Relaxed surfaces of Nb3AuZn (I4mm)

Miller indices refer to the conventional cell with roughly a = 3.3 Å, c = 15.7 Å. A slab's termination, or an adsorbate's site, needn't be the most stable one. Unless it was free, the lattice is the bulk crystal's, which may come from another functional.

A (001) slab (2 Au, 6 Nb and 2 Zn atoms), relaxed in r2SCAN with the first 4 atoms held:
10
Lattice="3.3647 0 0 0 3.3647 0 0 0 28.4777" pbc="T T F"
Nb 1.682 1.682 11.897
Au 0 0 13.54
Zn 1.682 1.682 14.938
Nb 0 0 16.451
Zn 0 0 7.476
Nb 1.682 1.682 8.877
Nb 0 0 10.39
Nb 1.682 1.682 17.935
Nb 0 0 19.437
Au 1.682 1.682 20.997

A (001) slab (4 Au, 12 Nb and 4 Zn atoms), relaxed in r2SCAN with the first 10 atoms held:
20
Lattice="3.3647 0 0 0 6.7295 0 0 0 29.8761" pbc="T T F"
Nb 1.682 1.682 11.782
Nb 1.682 5.047 11.782
Nb 0 0 13.296
Nb 0 3.365 13.296
Au 1.682 1.682 14.938
Au 1.682 5.047 14.938
Zn 0 0 16.336
Zn 0 3.365 16.336
Nb 1.682 1.682 17.849
Nb 1.682 5.047 17.849
Au 0 0 7.654
Zn 1.682 1.806 8.723
Zn 1.682 4.924 8.723
Nb 0 0 10.322
Nb 0 3.365 10.262
Nb 0 0 19.342
Nb 0 3.365 19.327
Nb 1.682 1.776 20.806
Nb 1.682 4.954 20.806
Au 0 0 22.288
